Relaxed surfaces of CaYBiSe4 (Pnma)

Miller indices refer to the conventional cell with roughly a = 13.6 Å, b = 4.1 Å, c = 13.9 Å. A slab's termination, or an adsorbate's site, needn't be the most stable one. Unless it was free, the lattice is the bulk crystal's, which may come from another functional.

A (001) slab (4 Bi, 4 Ca, 16 Se and 4 Y atoms), relaxed in r2SCAN+rVV10:
28
Lattice="4.0645 0 0 0 13.6448 0 0 0 29.4625" pbc="T T F"
Se 3.048 10.641 7.713
Y 1.016 8.924 8.653
Se 3.048 6.928 9.001
Se 1.016 0.308 9.54
Bi 3.048 12.07 10.113
Ca 1.016 5.272 10.248
Se 1.016 10.023 11.125
Se 3.048 3.476 11.323
Bi 1.016 1.364 12.208
Se 1.016 6.566 12.827
Ca 3.048 8.735 12.82
Se 3.048 13.244 13.121
Y 3.048 4.854 13.843
Se 1.016 3.089 14.741
Se 1.016 9.911 14.721
Y 3.048 11.676 15.62
Se 3.048 6.421 16.341
Ca 3.048 1.913 16.642
Se 1.016 13.388 16.636
Bi 1.016 8.186 17.254
Se 3.048 10.299 18.139
Se 1.016 3.2 18.337
Ca 1.016 12.095 19.215
Bi 3.048 5.247 19.349
Se 1.016 7.13 19.922
Se 3.048 0.105 20.461
Y 1.016 2.102 20.809
Se 3.048 3.818 21.75

A (001) slab (4 Bi, 4 Ca, 16 Se and 4 Y atoms), relaxed in r2SCAN+rVV10:
28
Lattice="4.0645 0 0 0 13.6448 0 0 0 28.5599" pbc="T T F"
Se 3.048 2.684 7.434
Bi 1.016 1.047 8.694
Se 1.016 6.165 8.827
Se 3.048 12.65 9.054
Y 3.048 4.323 9.57
Ca 3.048 7.934 9.775
Se 1.016 9.72 10.803
Se 1.016 2.795 10.923
Y 3.048 11.675 11.597
Se 3.048 6.42 12.333
Se 1.016 13.234 12.739
Ca 3.048 1.74 13.094
Bi 1.016 8.255 13.27
Se 3.048 10.214 14.107
Se 1.016 3.431 14.453
Bi 3.048 5.389 15.29
Ca 1.016 11.905 15.466
Se 3.048 0.411 15.821
Se 1.016 7.225 16.227
Y 1.016 1.97 16.963
Se 3.048 10.849 17.637
Se 3.048 3.924 17.757
Ca 1.016 5.71 18.785
Y 1.016 9.322 18.99
Se 1.016 0.994 19.506
Se 3.048 7.48 19.732
Bi 3.048 12.597 19.866
Se 1.016 10.961 21.126
